Relaxed structures: BiScO3/Sr0.5Ca0.5TiO3 on AgNbO3(001)

Each layer is strained to the substrate's lattice, and an alloy is one ordered cell. In a superlattice, the layers' middles were held while the interfaces relaxed.

A superlattice of the two layers (Bi11Ca6O72Sc11Sr7Ti13), relaxed in r2SCAN:
120
Lattice="5.555 0 0 0 5.555 0 0 0 47.5231" pbc="T T T"
Ti 2.672 2.783 0.01
Sc 0.011 0.006 0.074
O 3.813 1.172 0.425
O 4.375 3.879 0.473
Bi 5.452 2.592 2.045
O 2.212 2.905 2.043
Bi 2.797 5.327 2.026
O 0.577 0.168 2.1
O 3.85 1.087 3.637
O 4.511 3.841 3.655
Sc 5.542 0.01 4.129
Sc 2.781 2.77 4.114
O 1.05 1.719 4.592
O 1.747 4.503 4.557
Bi 2.714 0.201 6.172
O 3.392 2.624 6.18
Bi 0.056 2.979 6.178
O 4.938 5.406 6.184
O 1.041 1.718 7.778
O 1.736 4.496 7.778
Sc 0 0 8.238
Sc 2.777 2.777 8.238
O 3.819 1.059 8.698
O 4.514 3.837 8.698
O 0.613 0.152 10.298
Bi 5.498 2.573 10.298
O 2.164 2.929 10.298
Bi 2.835 5.35 10.298
O 3.819 1.059 11.897
O 4.514 3.837 11.897
Sc 0 0 12.357
Sc 2.777 2.777 12.357
O 1.041 1.718 12.817
O 1.736 4.496 12.817
Bi 2.72 0.205 14.417
O 3.391 2.626 14.417
Bi 0.057 2.982 14.417
O 4.942 5.403 14.417
O 1.042 1.717 16.013
O 1.738 4.496 16.017
Sc 0 0 16.47
Sc 2.781 2.779 16.473
O 3.813 1.052 16.939
O 4.519 3.834 16.949
O 0.608 0.158 18.523
O 2.167 2.915 18.516
Bi 2.836 5.362 18.523
Bi 5.515 2.582 18.564
O 3.774 1.014 20.177
O 4.488 3.816 20.198
Sc 0.003 0.01 20.579
Sc 2.753 2.766 20.587
O 1.054 1.676 21.007
O 1.548 4.334 21.063
Sr 2.733 0.193 22.641
Bi 0.151 3.087 22.552
O 3.229 2.746 22.671
O 5.161 5.392 22.682
O 1.232 1.505 24.277
O 1.518 4.259 24.339
Ti 5.542 0.126 24.558
Ti 2.877 2.866 24.569
O 4.047 1.256 24.802
O 4.294 4.005 24.929
O 0.292 0.172 26.488
Ca 0 2.631 26.538
O 2.407 2.719 26.487
Sr 2.779 5.474 26.508
O 4.324 4.052 28.101
O 4.055 1.303 28.265
Ti 2.724 2.706 28.397
Ti 5.532 5.459 28.382
O 1.505 4.308 28.527
O 1.26 1.566 28.702
Sr 2.754 0.045 30.318
O 3.112 2.896 30.312
Ca 5.52 2.852 30.336
O 5.298 5.371 30.312
O 1.252 1.527 31.917
O 1.499 4.277 32.121
Ti 0 0 32.22
Ti 2.777 2.777 32.22
O 4.056 1.278 32.318
O 4.303 4.028 32.522
O 0.251 0.208 34.133
Ca 0.011 2.669 34.133
O 2.452 2.662 34.133
Sr 2.799 5.492 34.133
O 4.303 4.028 35.743
O 4.056 1.278 35.947
Ti 0 0 36.045
Ti 2.777 2.777 36.045
O 1.499 4.277 36.144
O 1.252 1.527 36.348
Sr 2.756 0.063 37.958
O 3.103 2.893 37.958
Ca 5.544 2.886 37.958
O 5.304 5.347 37.958
O 1.278 1.559 39.574
O 1.512 4.294 39.761
Ti 2.721 2.731 39.857
Ti 5.516 5.482 39.894
O 4.075 1.302 39.991
O 4.323 4.054 40.176
Ca 5.554 2.639 41.745
O 0.277 0.182 41.78
O 2.44 2.689 41.794
Sr 2.788 5.496 41.776
O 4.314 3.971 43.39
O 4.053 1.246 43.547
Ti 0.001 0.109 43.731
Ti 2.816 2.87 43.688
O 1.542 4.267 43.868
O 1.229 1.522 43.996
Ca 0.003 2.984 45.505
Sr 2.762 0.162 45.602
O 5.243 5.35 45.575
O 3.185 2.789 45.658
O 1.145 1.738 47.197
O 1.715 4.407 47.387
